Relaxed structures: P42/n Zr3Si(110) on Fd-3m LaMg2(110)

2 cells of Zr3Si(110) on 3 of LaMg2(110), with [001] along [1-1-2]; the film is strained by −1.3% and −2.5% in the plane and +1.4% along its normal. The learned potential PET-MAD placed the film on the substrate, for up to three pairs of terminations. DFT then relaxed up to 6 Å on each side of the interface, with the rest of the substrate held and the rest of the film rigid, and the same atoms of each slab alone.

The interface (24 La, 48 Mg, 32 Si and 96 Zr atoms), relaxed in r2SCAN+rVV10:
200
Lattice="6.1934 8.7588 0 -12.3869 8.7588 0 0 0 40.32" pbc="T T F"
Mg -0.003 3.425 6.924
Mg -9.288 7.51 6.921
Mg -3.094 7.51 6.921
Mg 3.099 7.51 6.921
Mg -6.197 12.184 6.924
Mg -0.003 12.184 6.924
La -3.107 4.386 8.404
La 3.087 4.386 8.404
La -6.187 6.554 8.403
La 0.006 6.554 8.403
Mg -10.844 9.845 8.37
Mg -4.651 9.845 8.37
Mg 1.542 9.845 8.37
Mg -7.747 9.851 8.375
Mg -1.553 9.851 8.375
Mg 4.64 9.851 8.375
La -3.107 13.145 8.404
La -6.187 15.313 8.403
Mg 0 3.299 9.92
Mg -9.29 7.641 9.916
Mg -3.097 7.641 9.916
Mg 3.097 7.641 9.916
Mg -6.194 12.057 9.92
Mg 0 12.057 9.92
La -3.095 2.196 11.427
La -6.199 8.752 11.432
La -0.006 8.752 11.432
La 6.188 8.752 11.432
La -9.289 10.955 11.427
La -3.095 10.955 11.427
Mg -7.742 5.475 11.451
Mg -4.643 5.472 11.451
Mg -1.548 5.475 11.451
Mg 1.55 5.472 11.451
Mg -7.742 14.234 11.451
Mg -4.643 14.23 11.451
Mg -0.011 3.315 13.03
Mg -9.317 7.662 13.019
Mg -3.082 7.67 13.016
Mg 3.106 7.653 13.026
Mg -6.219 12.043 13.04
Mg 0.022 12.05 12.974
La -6.16 6.661 14.335
Mg -1.581 9.852 14.426
La -3.163 13.09 14.412
Mg -1.58 1.133 14.457
La 3.057 4.411 14.523
Mg -7.732 9.844 14.476
Mg 1.549 9.845 14.469
Mg -10.861 9.879 14.479
Mg -4.684 9.856 14.538
La -3.054 4.447 14.57
La 0.008 6.552 14.583
La -6.13 15.245 14.651
Mg 0.054 11.989 15.994
Mg 2.996 7.666 16.122
Mg 0.006 3.391 16.2
Mg -9.318 7.708 16.206
Mg -3.209 7.723 16.176
Mg -6.138 12.064 16.273
Mg -1.478 14.152 17.017
La -9.126 10.956 17.297
La -0.217 0.234 17.421
La -0.206 8.9 17.395
La -3.095 11.268 17.377
Mg -4.687 5.335 17.473
Mg -7.81 14.298 17.482
La 3.04 10.885 17.638
Mg -1.608 5.637 17.769
La -6.315 8.466 17.752
Mg -4.554 14.46 17.849
Mg 1.498 5.469 17.946
Zr 2.81 7.872 19.44
Zr -0.239 11.957 19.424
Zr -0.4 3.381 19.547
Zr -3.308 7.561 19.542
Zr -6.606 15.978 19.747
Zr -8.075 5.805 19.825
Zr -9.439 8.356 19.759
Zr -9.852 11.699 19.829
Zr -6.339 12.739 19.834
Si -2.092 9.995 19.907
Zr -4.851 10.174 19.875
Si 3.718 5.396 19.993
Si -5.383 5.787 19.953
Si 0.675 0.964 20.134
Zr -3.422 3.897 20.064
Zr -0.161 8.039 20.085
Si -7.543 10.352 20.441
Si 1.618 10.145 20.468
Si -1.522 5.705 20.611
Si -4.431 14.735 20.642
Zr -3.126 12.308 21.03
Zr 4.325 9.877 21.082
Zr 1.233 5.476 21.159
Zr -6.339 7.976 21.168
Zr -3.79 6.067 22.312
Zr -0.648 10.421 22.294
Zr -8.46 12.499 22.296
Zr -6.517 4.851 22.382
Zr 4.063 6.772 22.426
Zr -3.369 9.256 22.406
Zr -5.359 16.845 22.355
Zr 0.931 2.389 22.468
Zr -1.402 4.042 22.819
Zr 1.733 8.463 22.764
Zr -8.743 9.467 22.81
Zr -5.886 10.823 22.825
Zr -8.952 6.447 22.853
Zr -1 7.193 22.891
Zr 2.079 11.58 22.868
Zr -5.647 13.815 22.861
Zr 1.518 5.293 24.096
Zr -6.033 7.762 24.108
Zr 4.598 9.662 24.093
Zr -2.94 12.122 24.073
Si -3.307 7.513 24.575
Si -9.732 11.565 24.573
Si -0.21 11.893 24.575
Si -6.635 15.945 24.573
Si -2.543 3.2 25.25
Zr -4.56 5.045 25.233
Si 0.554 7.579 25.25
Si -8.513 7.9 25.248
Zr -10.938 9.184 25.232
Zr -1.463 9.424 25.233
Si -5.416 12.279 25.248
Zr -7.841 13.563 25.232
Zr 0.121 3.152 25.727
Zr -7.574 5.4 25.726
Zr -1.466 5.787 25.682
Zr 3.218 7.531 25.727
Zr -4.478 9.78 25.726
Zr 1.631 10.166 25.682
Zr -7.488 10.391 25.68
Zr -4.391 14.77 25.68
Zr -1.842 1.342 27.338
Zr 1.255 5.721 27.338
Zr -6.537 7.854 27.338
Zr -3.44 12.233 27.338
Zr -3.522 7.241 27.386
Zr -0.425 11.621 27.386
Zr -9.546 11.842 27.385
Zr -6.45 16.221 27.385
Si 0.821 1.294 27.814
Zr -3.17 4.066 27.831
Si -5.595 5.356 27.813
Si 3.918 5.674 27.814
Zr -9.546 8.208 27.831
Zr -0.073 8.446 27.831
Si -2.499 9.735 27.813
Zr -6.45 12.587 27.831
Si -1.279 6.067 28.493
Si -7.701 10.12 28.491
Si 1.818 10.447 28.493
Si -4.605 14.499 28.491
Zr -0.146 3.575 28.97
Zr 2.95 7.954 28.97
Zr -4.973 9.884 28.968
Zr -1.876 14.263 28.968
Zr -2.317 8.134 30.185
Zr -9.993 10.413 30.185
Zr 0.78 12.514 30.185
Zr -6.897 14.793 30.185
Zr -0.36 0.473 30.302
Zr 2.737 4.852 30.302
Zr -5.217 6.745 30.306
Zr -2.12 11.124 30.306
Zr -2.736 2.031 30.692
Zr 0.361 6.411 30.692
Zr -7.475 8.466 30.688
Zr -4.378 12.845 30.688
Zr -2.53 5.103 30.762
Zr 0.567 9.483 30.762
Zr -7.208 11.627 30.762
Zr -4.111 16.007 30.762
Zr 0.097 3.367 31.953
Zr 3.194 7.746 31.953
Zr -4.693 9.728 31.954
Zr -1.596 14.107 31.954
Si -3.537 7.204 32.464
Si -0.441 11.584 32.464
Si -9.525 11.879 32.462
Si -6.428 16.258 32.462
Zr -4.783 4.834 32.982
Zr -1.686 9.213 32.982
Zr -10.8 9.462 32.98
Zr -7.703 13.842 32.98
Si -2.42 3.458 33.15
Si -8.712 7.694 33.149
Si 0.677 7.837 33.15
Si -5.615 12.074 33.149
Zr -1.324 5.953 33.379
Zr -7.61 10.213 33.377
Zr 1.772 10.333 33.379
Zr -4.513 14.592 33.377
Zr -1.336 0.983 33.493
Zr 1.761 5.362 33.493
Zr -6.022 7.504 33.498
Zr -2.925 11.884 33.498

The strained slab of P42/n Zr3Si(110) alone (32 Si and 96 Zr atoms), relaxed in r2SCAN+rVV10:
128
Lattice="6.1934 8.7588 0 -12.3869 8.7588 0 0 0 28" pbc="T T F"
Zr -0.407 3.487 7.086
Zr -8.077 5.778 7.087
Zr 2.689 7.866 7.086
Zr -4.981 10.157 7.087
Zr -3.396 7.446 7.168
Zr -9.709 11.655 7.169
Zr -0.299 11.825 7.168
Zr -6.613 16.035 7.168
Si 0.673 1.017 7.376
Si 3.77 5.397 7.377
Si -5.389 5.582 7.377
Si -2.292 9.962 7.377
Zr -3.33 3.813 7.513
Zr -0.234 8.192 7.513
Zr -9.358 8.426 7.511
Zr -6.262 12.803 7.511
Si -1.487 5.759 8.073
Si 1.609 10.139 8.072
Si -7.483 10.418 8.073
Si -4.387 14.797 8.072
Zr 1.267 5.442 8.575
Zr -6.265 7.927 8.575
Zr 4.364 9.822 8.574
Zr -3.169 12.306 8.574
Zr 1.01 2.433 9.846
Zr -6.612 4.791 9.845
Zr -3.798 5.971 9.782
Zr 4.107 6.813 9.846
Zr -3.515 9.171 9.845
Zr -0.701 10.351 9.782
Zr -8.453 12.526 9.779
Zr -5.356 16.905 9.779
Zr -1.355 4.018 10.249
Zr -8.894 6.492 10.248
Zr 1.742 8.398 10.249
Zr -5.797 10.871 10.248
Zr -8.696 9.497 10.35
Zr -5.599 13.877 10.35
Zr -1.023 7.207 10.352
Zr 2.074 11.586 10.352
Zr 1.529 5.292 11.552
Zr -6.036 7.729 11.554
Zr 4.626 9.671 11.552
Zr -2.939 12.108 11.554
Si -3.306 7.506 12.044
Si -9.731 11.558 12.042
Si -0.21 11.885 12.044
Si -6.635 15.937 12.042
Si -2.542 3.193 12.719
Zr -4.56 5.038 12.702
Si 0.554 7.572 12.719
Si -8.513 7.892 12.717
Zr -10.937 9.176 12.7
Zr -1.463 9.417 12.702
Si -5.416 12.272 12.717
Zr -7.841 13.556 12.7
Zr -7.487 10.384 13.149
Zr -4.39 14.763 13.149
Zr 0.122 3.144 13.195
Zr -7.574 5.393 13.195
Zr -1.465 5.779 13.151
Zr 3.218 7.524 13.195
Zr -4.477 9.772 13.195
Zr 1.632 10.159 13.151
Zr -1.842 1.334 14.807
Zr 1.255 5.714 14.807
Zr -6.536 7.846 14.807
Zr -3.44 12.226 14.807
Zr -3.522 7.234 14.855
Zr -0.425 11.613 14.855
Zr -9.546 11.835 14.853
Zr -6.449 16.214 14.853
Si 0.821 1.287 15.282
Zr -3.169 4.059 15.3
Si -5.595 5.348 15.282
Si 3.918 5.666 15.282
Zr -9.546 8.201 15.299
Zr -0.072 8.438 15.3
Si -2.498 9.728 15.282
Zr -6.449 12.58 15.299
Si -1.278 6.06 15.962
Si -7.701 10.113 15.96
Si 1.818 10.439 15.962
Si -4.604 14.492 15.96
Zr -0.146 3.567 16.439
Zr 2.951 7.947 16.439
Zr -4.972 9.876 16.436
Zr -1.875 14.256 16.436
Zr -2.317 8.127 17.654
Zr -9.993 10.406 17.654
Zr 0.78 12.506 17.654
Zr -6.896 14.785 17.654
Zr -0.36 0.466 17.771
Zr 2.737 4.845 17.771
Zr -5.216 6.737 17.775
Zr -2.119 11.117 17.775
Zr -2.735 2.024 18.16
Zr -2.529 5.096 18.231
Zr 0.362 6.403 18.16
Zr -7.475 8.458 18.156
Zr 0.568 9.475 18.231
Zr -7.208 11.62 18.23
Zr -4.378 12.838 18.156
Zr -4.111 15.999 18.23
Zr 0.098 3.36 19.422
Zr 3.194 7.739 19.422
Zr -4.692 9.72 19.422
Zr -1.595 14.1 19.422
Si -3.537 7.197 19.933
Si -0.44 11.576 19.933
Si -9.524 11.871 19.931
Si -6.428 16.25 19.931
Zr -10.799 9.455 20.449
Zr -7.702 13.834 20.449
Zr -4.782 4.827 20.451
Zr -1.685 9.206 20.451
Si -2.419 3.45 20.618
Si -8.711 7.687 20.617
Si 0.677 7.829 20.618
Si -5.614 12.066 20.617
Zr -1.324 5.946 20.847
Zr -7.609 10.206 20.845
Zr 1.773 10.325 20.847
Zr -4.513 14.585 20.845
Zr -1.335 0.976 20.962
Zr 1.761 5.355 20.962
Zr -6.022 7.497 20.967
Zr -2.925 11.876 20.967

The interface (24 La, 48 Mg, 32 Si and 96 Zr atoms), relaxed in r2SCAN+rVV10:
200
Lattice="6.1934 8.7588 0 -12.3869 8.7588 0 0 0 40.32" pbc="T T F"
Mg -4.647 5.476 7.043
Mg -1.554 5.47 7.041
Mg 1.547 5.476 7.043
Mg -7.747 14.229 7.041
Mg -4.647 14.235 7.043
Mg -1.554 14.229 7.041
La -3.093 2.269 7.147
La -9.287 11.028 7.147
La -3.093 11.028 7.147
La -6.198 8.668 7.151
La -0.005 8.668 7.151
La -6.198 17.427 7.151
Mg 0.001 3.209 8.369
Mg -9.289 7.732 8.374
Mg -3.096 7.732 8.374
Mg 3.098 7.732 8.374
Mg -6.193 11.968 8.369
Mg 0.001 11.968 8.369
La -3.101 4.299 9.89
La -6.197 6.649 9.885
La -0.003 6.649 9.885
La -9.294 13.058 9.89
La -3.101 13.058 9.89
La -6.197 15.408 9.885
Mg -1.545 1.092 10.008
Mg -10.838 9.856 10.007
Mg -7.739 9.851 10.008
Mg -4.644 9.856 10.007
Mg -1.545 9.851 10.008
Mg 1.549 9.856 10.007
Mg 0 3.285 11.476
Mg -9.29 7.664 11.476
Mg -3.097 7.664 11.476
Mg 3.097 7.664 11.476
Mg -6.193 12.043 11.476
Mg 0 12.043 11.476
Mg -4.643 14.215 12.901
Mg -7.761 14.265 12.935
Mg 1.531 5.491 13.015
La -6.173 8.657 12.983
La 6.101 8.802 13.028
La -9.308 10.924 13.047
Mg -1.509 14.185 13.026
Mg -4.594 5.431 13.088
Mg -1.522 5.468 13.12
La 0.033 8.805 13.123
La -2.97 10.958 13.052
La 3.061 10.892 13.226
Mg -6.237 12.028 14.3
Mg -9.296 7.617 14.367
Mg -0.011 3.195 14.678
Mg 3.111 7.646 14.708
Mg -2.993 7.671 14.747
Mg 0.059 12.08 14.835
Mg -4.763 9.961 15.779
La -9.318 13.009 15.89
La -6.125 15.292 15.928
Mg -10.78 9.671 16.029
Mg -7.77 9.739 16.03
La -6.189 6.746 16.059
La -3.337 12.999 16.057
La 0.25 6.415 16.349
Mg -1.535 9.829 16.304
La -2.883 4.486 16.414
Mg 1.562 9.769 16.475
Mg 4.656 9.819 16.475
Mg -6.443 12.035 17.081
Mg -9.339 7.369 17.161
Mg 0.687 2.863 17.911
Mg 3.675 7.048 17.88
Mg -0.569 12.806 17.884
Mg -3.818 8.545 17.981
Zr -1.312 7.129 19.034
Zr -8.953 9.697 18.994
Zr 1.953 11.446 19.108
Zr -5.678 13.901 19.095
Zr -11.635 8.411 19.226
Zr -4.285 5.648 19.331
Zr -8.497 12.826 19.326
Zr -1.163 10.028 19.411
Zr -1.528 4.154 19.622
Zr -6.565 7.585 19.627
Zr 1.533 8.513 19.605
Zr 4.361 9.832 19.649
Zr -6.12 10.581 19.59
Zr -3.425 11.851 19.616
Zr 1.274 5.481 19.66
Zr -2.979 14.89 19.68
Zr 1.2 2.429 20.814
Zr 4.32 6.836 20.817
Zr -3.644 8.691 20.885
Zr -0.545 13.069 20.863
Si -2.495 6.197 21.337
Si -8.411 10.96 21.324
Si -5.3 15.357 21.326
Si 0.627 10.586 21.36
Zr -9.685 8.521 21.922
Zr -6.595 12.892 21.942
Si -1.278 2.552 21.987
Zr -3.704 3.839 21.986
Si -7.686 6.628 22.004
Si 1.825 6.939 21.986
Zr -0.608 8.213 21.969
Si -4.605 11.006 21.993
Zr -0.252 5.043 22.429
Zr -6.601 9.197 22.431
Zr 2.852 9.418 22.429
Zr -3.497 13.576 22.438
Zr 2.777 4.459 22.485
Zr -5.028 6.562 22.504
Zr 5.878 8.827 22.488
Zr -1.931 10.931 22.497
Zr 0.729 2.497 24.077
Zr -2.277 6.488 24.141
Zr 3.83 6.877 24.076
Zr -3.866 9.136 24.093
Zr -8.639 10.646 24.143
Zr 0.82 10.868 24.141
Zr -0.765 13.51 24.083
Zr -5.543 15.026 24.143
Zr -2.277 2.854 24.587
Si -4.296 4.699 24.57
Zr 0.82 7.233 24.587
Zr -8.287 7.471 24.588
Si -10.712 8.761 24.57
Si -1.199 9.078 24.57
Zr -5.19 11.851 24.588
Si -7.616 13.14 24.57
Si -0.432 4.766 25.247
Si 2.665 9.145 25.247
Si -6.396 9.472 25.25
Si -3.299 13.852 25.25
Zr 2.291 4.512 25.745
Zr -5.248 6.987 25.748
Zr 5.388 8.891 25.745
Zr -2.152 11.366 25.748
Zr -2.733 5.07 26.941
Zr 0.364 9.449 26.941
Zr -7.447 11.558 26.938
Zr -4.35 15.937 26.938
Zr -5.467 3.865 27.018
Zr -2.37 8.244 27.018
Zr -10.314 10.156 27.018
Zr -7.217 14.535 27.018
Zr -0.295 3.056 27.446
Zr 2.802 7.436 27.446
Zr -4.733 9.911 27.445
Zr -1.637 14.291 27.445
Zr 0.07 6.235 27.525
Zr -7.605 8.509 27.527
Zr 3.167 10.614 27.525
Zr -4.509 12.889 27.527
Zr 2.591 4.301 28.685
Zr -4.943 6.783 28.684
Zr 5.688 8.681 28.685
Zr -1.846 11.163 28.684
Si -2.215 6.524 29.241
Si -8.64 10.576 29.238
Si 0.882 10.903 29.241
Si -5.543 14.955 29.238
Si -1.475 2.199 29.897
Zr -3.466 4.068 29.873
Si 1.622 6.578 29.897
Si -7.412 6.936 29.899
Zr -9.835 8.193 29.871
Zr -0.369 8.448 29.873
Si -4.315 11.315 29.899
Zr -6.738 12.572 29.871
Zr -0.381 4.78 30.308
Zr 2.715 9.159 30.308
Zr -6.385 9.425 30.304
Zr -3.288 13.805 30.304
Zr 1.2 2.16 30.376
Zr 4.296 6.54 30.376
Zr -3.39 8.807 30.379
Zr -0.293 13.186 30.379
Zr 2.319 4.696 31.934
Zr -5.409 6.903 31.934
Zr 5.416 9.075 31.934
Zr -2.312 11.283 31.934
Zr -2.347 6.336 32.065
Zr 0.75 10.715 32.065
Zr -8.512 10.759 32.063
Zr -5.416 15.139 32.063
Si -4.413 4.444 32.445
Si -1.316 8.823 32.445
Si -10.512 8.957 32.444
Si -7.416 13.337 32.444
Zr -2.121 2.973 32.505
Zr -8.361 7.286 32.501
Zr 0.976 7.352 32.505
Zr -5.264 11.665 32.501
Si -0.245 4.946 33.108
Si -6.502 9.241 33.104
Si 2.851 9.325 33.108
Si -3.406 13.62 33.104
Zr 0.867 2.522 33.433
Zr 3.964 6.902 33.433
Zr -3.846 9.004 33.43
Zr -0.749 13.384 33.43

The strained slab of P42/n Zr3Si(110) alone (32 Si and 96 Zr atoms), relaxed in r2SCAN+rVV10:
128
Lattice="6.1934 8.7588 0 -12.3869 8.7588 0 0 0 28" pbc="T T F"
Zr -1.178 7.037 6.827
Zr -8.784 9.417 6.828
Zr 1.919 11.416 6.827
Zr -5.687 13.797 6.828
Zr -4.221 5.587 7.134
Zr -11.529 8.388 7.134
Zr -1.124 9.966 7.134
Zr -8.432 12.767 7.134
Zr -1.538 4.074 7.368
Zr 1.558 8.453 7.368
Zr -6.11 10.744 7.37
Zr -3.013 15.123 7.37
Zr 1.292 5.429 7.478
Zr -6.445 7.626 7.479
Zr 4.389 9.809 7.478
Zr -3.348 12.005 7.478
Zr 1.235 2.404 8.464
Zr 4.332 6.783 8.464
Zr -3.614 8.686 8.463
Zr -0.517 13.066 8.463
Si -2.461 6.179 9.085
Si 0.636 10.559 9.085
Si -8.404 10.912 9.086
Si -5.307 15.291 9.086
Si -1.237 2.52 9.731
Zr -3.679 3.804 9.706
Si -7.641 6.599 9.732
Si 1.859 6.899 9.731
Zr -0.582 8.184 9.706
Zr -9.667 8.472 9.708
Si -4.544 10.979 9.732
Zr -6.57 12.851 9.708
Zr 2.796 4.409 10.223
Zr -0.232 5.009 10.158
Zr -4.981 6.546 10.225
Zr 5.893 8.788 10.223
Zr -6.557 9.202 10.159
Zr 2.865 9.388 10.158
Zr -1.885 10.926 10.225
Zr -3.46 13.582 10.159
Zr 0.767 2.466 11.796
Zr 3.864 6.845 11.796
Zr -3.827 9.102 11.798
Zr -0.731 13.482 11.798
Zr -2.239 6.458 11.882
Zr -8.602 10.616 11.884
Zr 0.858 10.837 11.882
Zr -5.505 14.995 11.884
Zr -2.239 2.824 12.328
Si -4.259 4.669 12.311
Zr 0.858 7.203 12.328
Zr -8.249 7.441 12.329
Si -10.675 8.73 12.311
Si -1.162 9.048 12.311
Zr -5.152 11.82 12.329
Si -7.578 13.11 12.311
Si -0.394 4.736 12.988
Si 2.703 9.115 12.988
Si -6.358 9.442 12.991
Si -3.262 13.821 12.991
Zr 2.329 4.482 13.486
Zr -5.211 6.956 13.489
Zr 5.425 8.861 13.486
Zr -2.114 11.336 13.489
Zr -2.696 5.039 14.681
Zr 0.401 9.419 14.681
Zr -7.409 11.527 14.679
Zr -4.312 15.907 14.679
Zr -2.333 8.214 14.759
Zr -10.276 10.125 14.759
Zr 0.764 12.593 14.759
Zr -7.18 14.505 14.759
Zr -0.257 3.026 15.187
Zr 2.839 7.405 15.187
Zr -4.696 9.881 15.186
Zr -1.599 14.26 15.186
Zr 0.107 6.205 15.266
Zr -7.568 8.479 15.268
Zr 3.204 10.584 15.266
Zr -4.471 12.859 15.268
Zr 2.629 4.271 16.426
Zr -4.905 6.753 16.425
Zr 5.726 8.65 16.426
Zr -1.809 11.132 16.425
Si -2.177 6.493 16.982
Si -8.602 10.545 16.979
Si 0.92 10.873 16.982
Si -5.505 14.925 16.979
Si -1.437 2.169 17.639
Zr -3.428 4.038 17.614
Si 1.66 6.548 17.639
Si -7.374 6.905 17.64
Zr -9.797 8.163 17.611
Zr -0.331 8.418 17.614
Si -4.278 11.285 17.64
Zr -6.701 12.542 17.611
Zr -0.344 4.749 18.049
Zr 2.753 9.129 18.049
Zr -6.347 9.395 18.045
Zr -3.25 13.774 18.045
Zr 1.237 2.13 18.117
Zr 4.334 6.51 18.117
Zr -3.352 8.776 18.12
Zr -0.256 13.156 18.12
Zr 2.357 4.666 19.675
Zr -5.371 6.873 19.675
Zr 5.453 9.045 19.675
Zr -2.274 11.252 19.675
Zr -2.31 6.305 19.805
Zr -8.475 10.729 19.804
Zr 0.787 10.685 19.805
Zr -5.378 15.108 19.804
Zr -2.084 2.942 20.245
Si -4.375 4.414 20.186
Zr -8.323 7.255 20.242
Zr 1.013 7.322 20.245
Si -1.279 8.793 20.186
Si -10.475 8.927 20.185
Zr -5.227 11.635 20.242
Si -7.378 13.307 20.185
Si -0.208 4.915 20.849
Si -6.465 9.211 20.845
Si 2.889 9.295 20.849
Si -3.368 13.59 20.845
Zr 0.905 2.492 21.174
Zr 4.002 6.871 21.174
Zr -3.809 8.974 21.171
Zr -0.712 13.353 21.171

The interface (24 La, 48 Mg, 32 Si and 96 Zr atoms), relaxed in r2SCAN+rVV10:
200
Lattice="6.1934 8.7588 0 -12.3869 8.7588 0 0 0 40.32" pbc="T T F"
Mg -0.003 3.425 6.828
Mg -9.288 7.51 6.825
Mg -3.094 7.51 6.825
Mg 3.099 7.51 6.825
Mg -6.197 12.184 6.828
Mg -0.003 12.184 6.828
La -3.107 4.386 8.308
La 3.087 4.386 8.308
La -6.187 6.554 8.307
La 0.006 6.554 8.307
Mg -10.844 9.845 8.274
Mg -4.651 9.845 8.274
Mg 1.542 9.845 8.274
Mg -7.747 9.851 8.279
Mg -1.553 9.851 8.279
Mg 4.64 9.851 8.279
La -3.107 13.145 8.308
La -6.187 15.313 8.307
Mg 0 3.299 9.824
Mg -9.29 7.641 9.82
Mg -3.097 7.641 9.82
Mg 3.097 7.641 9.82
Mg -6.194 12.057 9.824
Mg 0 12.057 9.824
La -3.095 2.196 11.331
La -6.199 8.752 11.336
La -0.006 8.752 11.336
La 6.188 8.752 11.336
La -9.289 10.955 11.331
La -3.095 10.955 11.331
Mg -7.742 5.475 11.354
Mg -4.643 5.472 11.355
Mg -1.548 5.475 11.354
Mg 1.55 5.472 11.355
Mg -7.742 14.234 11.354
Mg -4.643 14.23 11.355
Mg -9.316 7.673 12.911
Mg -3.064 7.663 12.85
Mg 3.103 7.689 12.947
Mg 0.038 12.037 12.856
Mg -6.224 12.06 12.899
Mg 0.005 3.303 12.985
Mg -4.692 9.849 14.245
La -6.19 6.614 14.285
Mg -1.475 9.825 14.322
La -3.123 13.114 14.285
Mg -7.793 9.867 14.384
Mg -1.498 1.119 14.499
La -3.086 4.464 14.524
La 3.098 4.48 14.455
Mg -10.838 9.842 14.514
Mg 1.587 9.865 14.49
La -6.17 15.298 14.493
La 0.031 6.549 14.617
Mg -3.196 7.819 15.82
Mg 0.067 11.996 15.855
Mg -9.264 7.58 16.046
Mg -6.187 11.998 15.975
Mg 3.13 7.783 16.113
Mg 0.133 3.357 16.189
La -3.101 11.151 16.958
Mg -1.516 13.972 17.116
La -6.124 8.642 17.337
Mg -4.824 5.412 17.436
La -3.006 2.512 17.544
Mg -7.652 14.024 17.512
Mg -2.032 6.01 17.572
La -9.116 10.858 17.592
La -6.084 17.272 17.573
Mg 1.679 5.769 17.694
La -0.362 8.989 17.76
Mg -4.602 14.116 17.761
Zr -5.214 11.241 19.124
Zr -8.316 6.979 19.228
Zr 2.575 8.712 19.239
Zr -0.508 4.293 19.256
Si 0.622 1.926 19.575
Si -5.61 6.556 19.642
Si 3.682 6.348 19.672
Si -2.4 10.799 19.704
Zr -0.543 12.777 20.003
Zr -3.664 8.434 20.05
Si -1.549 6.744 20.179
Si 1.533 11.046 20.21
Si -4.595 15.702 20.185
Zr 2.452 3.977 20.253
Si -7.658 11.307 20.293
Zr 5.488 8.353 20.394
Zr -3.561 4.893 20.512
Zr -3.498 13.231 20.618
Zr -6.547 13.778 20.603
Zr 1.088 6.637 20.722
Zr -9.679 9.412 20.701
Zr -2.008 2.221 20.772
Zr -6.637 8.891 20.766
Zr -0.465 9.271 20.825
Zr -0.864 4.814 22.286
Zr -8.662 6.897 22.275
Zr -5.54 11.29 22.284
Zr 0.712 2.173 22.374
Zr -5.651 6.275 22.358
Zr 3.815 6.55 22.402
Zr 2.25 9.191 22.369
Zr -2.548 10.652 22.412
Si -4.608 8.772 22.749
Si -1.506 13.158 22.711
Si 1.799 4.75 22.812
Zr -2.188 7.494 22.826
Zr 0.923 11.884 22.784
Zr -5.469 16.015 22.824
Si 4.899 9.14 22.884
Zr -8.566 11.642 22.859
Si -3.409 5.143 23.429
Si -9.833 9.184 23.476
Si -0.3 9.538 23.525
Si -6.726 13.566 23.452
Zr -2.219 2.687 24.015
Zr 0.864 7.059 23.984
Zr -7.095 8.902 23.973
Zr -3.992 13.289 23.95
Zr 0.272 0.732 25.166
Zr 0.634 3.906 25.243
Zr 3.368 5.111 25.166
Zr -7.309 5.818 25.243
Zr -4.442 7.22 25.163
Zr 3.731 8.285 25.243
Zr -4.213 10.197 25.243
Zr -1.345 11.599 25.163
Zr -1.729 5.573 25.67
Zr -9.677 7.477 25.671
Zr 1.368 9.953 25.67
Zr -6.58 11.856 25.671
Zr -4.601 4.171 25.752
Zr -1.504 8.551 25.752
Zr -9.312 10.656 25.75
Zr -6.216 15.035 25.75
Zr -1.947 2.45 26.945
Zr 1.15 6.83 26.945
Zr -6.799 8.737 26.941
Zr -3.702 13.117 26.941
Si 0.774 2.201 27.443
Si -5.651 6.253 27.441
Si 3.871 6.58 27.443
Si -2.554 10.632 27.441
Zr 2.618 4.112 28.101
Si -1.335 6.967 28.116
Zr -3.76 8.251 28.1
Zr 5.715 8.491 28.101
Si -7.752 11.026 28.118
Si 1.762 11.346 28.116
Zr -0.663 12.63 28.1
Si -4.655 15.405 28.118
Zr -3.406 5.079 28.548
Zr -0.31 9.458 28.548
Zr -0.396 4.467 28.594
Zr -8.185 6.598 28.595
Zr 2.7 8.847 28.594
Zr -9.771 9.233 28.551
Zr -5.088 10.977 28.595
Zr -6.675 13.613 28.551
Zr -2.449 2.541 30.228
Zr 0.648 6.92 30.228
Zr -7.054 9.168 30.224
Zr -3.958 13.547 30.224
Zr 0.597 1.95 30.262
Zr 3.693 6.329 30.262
Zr -5.483 6.494 30.261
Zr -2.386 10.873 30.261
Si 1.587 4.432 30.684
Zr -2.391 7.225 30.706
Si 4.684 8.811 30.684
Si -4.396 9.11 30.682
Zr 0.706 11.604 30.706
Zr -8.35 11.929 30.706
Si -1.3 13.489 30.682
Zr -5.253 16.308 30.706
Si -3.647 4.784 31.359
Si -0.551 9.163 31.359
Si -9.568 9.549 31.362
Si -6.471 13.928 31.362
Zr -8.459 7.001 31.949
Zr -5.362 11.38 31.949
Zr -0.877 4.587 31.952
Zr 2.219 8.966 31.952
Zr -0.968 1.569 32.892
Zr 2.129 5.948 32.892
Zr -5.641 8.095 32.887
Zr -2.544 12.474 32.887
Zr 1.907 2.89 33.065
Zr -5.935 4.952 33.061
Zr 5.004 7.269 33.065
Zr -2.839 9.332 33.061
Zr -3.676 2.933 33.324
Zr -0.579 7.312 33.324
Zr -7.828 10.184 33.328
Zr -4.732 14.564 33.328
Zr -3.292 6.278 33.599
Zr -10.871 8.719 33.594
Zr -0.195 10.657 33.599
Zr -7.774 13.098 33.594
